Relaxed crystal structures

SrCrCoPdP3 (P4mm), relaxed in r2SCAN:
{"group": "P4mm", "cell": {"a": 4.342, "c": 6.837}, "sites": [["Sr", "1a", 0, 0, 0], ["Cr", "1b", 0.5, 0.5, 0.419], ["Co", "1b", 0.5, 0.5, 0.7803], ["Pd", "1a", 0, 0, 0.4813], ["P", "1b", 0.5, 0.5, 0.0888], ["P", "2c", 0.5, 0, 0.6177]]}

SrCrCoPdP3 (Cmcm), relaxed in r2SCAN:
{"group": "Cmcm", "cell": {"a": 3.863, "b": 30.262, "c": 4.098}, "sites": [["Sr", "4c", 0, 0.8467, 0.25], ["Cr", "4c", 0, 0.0556, 0.25], ["Co", "4c", 0, 0.4374, 0.25], ["Pd", "4c", 0, 0.2529, 0.25], ["P", "4c", 0, 0.7054, 0.25], ["P", "4c", 0, 0.5955, 0.25], ["P", "4c", 0, 0.9755, 0.25]]}

SrCrCoPdP3 (P21/m), relaxed in r2SCAN:
{"group": "P2_1/m", "cell": {"a": 7.605, "b": 3.668, "c": 8.582, "beta": 104.72}, "sites": [["Sr", "2e", 0.803, 0.75, 0.2855], ["Cr", "2e", 0.3029, 0.75, 0.3221], ["Co", "2e", 0.0758, 0.25, 0.0981], ["Pd", "2e", 0.4327, 0.25, 0.096], ["P", "2e", 0.7853, 0.25, 0.9717], ["P", "2e", 0.1177, 0.25, 0.3562], ["P", "2e", 0.5205, 0.25, 0.3927]]}

SrCrCoPdP3 (Pnnm), relaxed in r2SCAN:
{"group": "Pnnm", "cell": {"a": 11.12, "b": 11.088, "c": 4}, "sites": [["Sr", "4g", 0.1567, 0.1491, 0.5], ["Co", "4g", 0.3464, 0.3462, 0], ["Cr", "4g", 0.9623, 0.2845, 0], ["Pd", "4g", 0.2827, 0.9582, 0], ["P", "4g", 0.9268, 0.0783, 0], ["P", "4g", 0.1488, 0.368, 0], ["P", "4g", 0.3827, 0.1501, 0]]}

SrCrCoPdP3 (P21/m), relaxed in r2SCAN:
{"group": "P2_1/m", "cell": {"a": 7.121, "b": 3.68, "c": 9.573, "beta": 104.76}, "sites": [["Sr", "2e", 0.8149, 0.75, 0.298], ["Co", "2e", 0.3695, 0.75, 0.4403], ["Cr", "2e", 0.1138, 0.25, 0.1129], ["Pd", "2e", 0.4864, 0.25, 0.1036], ["P", "2e", 0.7756, 0.25, 1.0116], ["P", "2e", 0.1666, 0.25, 0.3772], ["P", "2e", 0.4613, 0.25, 0.336]]}

SrCrCoPdP3 (Pnma), relaxed in r2SCAN:
{"group": "Pnma", "cell": {"a": 12.252, "b": 3.726, "c": 10.198}, "sites": [["Sr", "4c", 0.2549, 0.75, 0.0203], ["Cr", "4c", 0.9504, 0.75, 0.1966], ["Pd", "4c", 0.1361, 0.25, 0.2391], ["Co", "4c", 0.47, 0.25, 0.0899], ["P", "4c", 0.3358, 0.25, 0.2397], ["P", "4c", 0.0453, 0.25, 0.0394], ["P", "4c", 0.4278, 0.25, 0.8803]]}

SrCrCoPdP3 (Pnma), relaxed in r2SCAN:
{"group": "Pnma", "cell": {"a": 11.882, "b": 3.747, "c": 10.134}, "sites": [["Sr", "4c", 0.2458, 0.75, 0.0331], ["Cr", "4c", 0.947, 0.75, 0.1836], ["Co", "4c", 0.1296, 0.25, 0.2485], ["Pd", "4c", 0.4548, 0.25, 0.0859], ["P", "4c", 0.317, 0.25, 0.2558], ["P", "4c", 0.0459, 0.25, 0.0591], ["P", "4c", 0.4081, 0.25, 0.8529]]}

SrCrCoPdP3 (Pnma), relaxed in r2SCAN:
{"group": "Pnma", "cell": {"a": 12.344, "b": 3.815, "c": 10.208}, "sites": [["Sr", "4c", 0.2478, 0.75, 0.0092], ["Co", "4c", 0.9253, 0.75, 0.2289], ["Pd", "4c", 0.1259, 0.25, 0.2208], ["Cr", "4c", 0.4642, 0.25, 0.0897], ["P", "4c", 0.3238, 0.25, 0.2314], ["P", "4c", 0.0482, 0.25, -0.0021], ["P", "4c", 0.4299, 0.25, 0.8656]]}

SrCrCoPdP3 (C2/m), relaxed in r2SCAN:
{"group": "C2/m", "cell": {"a": 12.826, "b": 3.946, "c": 11.39, "beta": 122.16}, "sites": [["Sr", "4i", 0.168, 0.5, 0.2082], ["Co", "4i", 0.3294, 0, 0.0906], ["Pd", "4i", 0.4763, 0.5, 0.2733], ["Cr", "4i", 0.607, 0, 0.4873], ["P", "4i", 0.1282, 0, 0.9725], ["P", "4i", 0.3944, 0, 0.3128], ["P", "4i", 0.1856, 0, 0.4462]]}

SrCrCoPdP3 (Pbcm), relaxed in r2SCAN:
{"group": "Pbcm", "cell": {"a": 15.118, "b": 5.687, "c": 5.553}, "sites": [["Sr", "4d", 0.3199, 0.992, 0.25], ["Cr", "4c", 0.9268, 0.25, 0], ["Pd", "4c", 0.1495, 0.25, 0], ["Co", "4c", 0.4996, 0.25, 0], ["P", "4d", 0.0409, 0.0752, 0.25], ["P", "4d", 0.1906, 0.5765, 0.25], ["P", "4d", 0.4328, 0.5002, 0.25]]}

SrCrCoPdP3 (Pc), relaxed in r2SCAN:
{"group": "Pc", "cell": {"a": 36.832, "b": 5.745, "c": 5.584, "beta": 90}, "sites": [["Cr", "2a", 0, 0.533, 0.995], ["P", "2a", 0, 0.8339, 0.2792], ["Cr", "2a", 0.0452, 0.9652, 0.0022], ["P", "2a", 0.0476, 0.3319, 0.2157], ["Cr", "2a", 0.9548, 0.9652, 0.0021], ["P", "2a", 0.9524, 0.3319, 0.2157], ["Cr", "2a", 0.0955, 0.5302, 0.9963], ["P", "2a", 0.0884, 0.8186, 0.2842], ["Cr", "2a", 0.9045, 0.5302, 0.9962], ["P", "2a", 0.9116, 0.8186, 0.2841], ["Pd", "2a", 0.1315, 0.9714, 0.0124], ["P", "2a", 0.1436, 0.3317, 0.2303], ["Pd", "2a", 0.8685, 0.9714, 0.0123], ["P", "2a", 0.8564, 0.3318, 0.2302], ["Sr", "2a", 0.1996, 0.7374, 0.3026], ["P", "2a", 0.2453, 0.2503, 0.3054], ["Co", "2a", 0.2724, 0.0005, 0.055], ["Co", "2a", 0.2729, 0.4998, 0.0548], ["P", "2a", 0.2995, 0.7506, 0.3047], ["Sr", "2a", 0.3458, 0.2452, 0.3047], ["P", "2a", 0.3882, 0.7665, 0.3047], ["Pd", "2a", 0.4279, 0, 0.0548], ["Pd", "2a", 0.4203, 0.5, 0.0548], ["P", "2a", 0.4605, 0.2664, 0.3049], ["Sr", "2a", 0.5024, 0.7443, 0.3048], ["P", "2a", 0.5466, 0.2177, 0.3049], ["Co", "2a", 0.5788, 0, 0.0548], ["Pd", "2a", 0.5784, 0.5, 0.0549], ["P", "2a", 0.6106, 0.7801, 0.3048], ["Sr", "2a", 0.6544, 0.2523, 0.305], ["P", "2a", 0.7005, 0.7504, 0.305], ["Co", "2a", 0.7275, 0.0005, 0.0554], ["Co", "2a", 0.7272, 0.4998, 0.0552], ["P", "2a", 0.7548, 0.2497, 0.3058], ["Sr", "2a", 0.8004, 0.7377, 0.303]]}

SrCoPdP2 (C2/m), relaxed in r2SCAN:
{"group": "C2/m", "cell": {"a": 5.876, "b": 5.76, "c": 9.943, "beta": 91.83}, "sites": [["Sr", "4i", 0.2426, 0, 0.757], ["Co", "4g", 0, 0.25, 0], ["Pd", "4i", 0.2802, 0, 0.3705], ["P", "4h", 0, 0.2109, 0.5], ["P", "4i", 0.2558, 0, 0.106]]}

SrCrCoPdP3 (Cmc21), relaxed in r2SCAN:
{"group": "Cmc2_1", "cell": {"a": 3.813, "b": 12.841, "c": 9.91}, "sites": [["Sr", "4a", 0, 0.7452, 0.26], ["Cr", "4a", 0, -0.0368, -0.0209], ["Co", "4a", 0, 0.4634, 0.2156], ["Pd", "4a", 0, 0.1668, 0.0416], ["P", "4a", 0, 0.0439, 0.2236], ["P", "4a", 0, 0.3528, 0.046], ["P", "4a", 0, 0.4051, 0.4169]]}

SrCoPdP2 (Cmme), relaxed in r2SCAN:
{"group": "Cmme", "cell": {"a": 5.63, "b": 11.27, "c": 5.64}, "sites": [["Sr", "4g", 0, 0.25, 0.2566], ["Co", "4a", 0.25, 0, 0], ["Pd", "4b", 0.25, 0, 0.5], ["P", "8m", 0, 0.1054, 0.7806]]}

SrCrCoPdP3 (P2/c), relaxed in r2SCAN:
{"group": "P2/c", "cell": {"a": 5.525, "b": 30.043, "c": 5.722, "beta": 90.41}, "sites": [["Sr", "4g", 0.2475, 0.2125, 0.4849], ["Sr", "4g", 0.2565, 0.4053, 0.0052], ["Cr", "2e", 0, 0.085, 0.25], ["Cr", "2e", 0, 0.6909, 0.25], ["Cr", "2e", 0, 0.9788, 0.25], ["Cr", "2f", 0.5, 0.0953, 0.25], ["Co", "2e", 0, 0.5005, 0.25], ["Co", "2e", 0, 0.8777, 0.25], ["Co", "2f", 0.5, 0.6908, 0.25], ["Co", "2f", 0.5, 0.9708, 0.25], ["Pd", "2e", 0, 0.3086, 0.25], ["Pd", "2f", 0.5, 0.309, 0.25], ["Pd", "2f", 0.5, 0.5005, 0.25], ["Pd", "2f", 0.5, 0.8668, 0.25], ["P", "4g", 0.2135, 0.1477, 0.0545], ["P", "4g", 0.2195, 0.4606, 0.4994], ["P", "4g", 0.2501, 0.268, 0.966], ["P", "4g", 0.2478, 0.3495, 0.5314], ["P", "4g", 0.248, 0.0786, 0.5835], ["P", "4g", 0.2907, 0.0297, 0.0878]]}
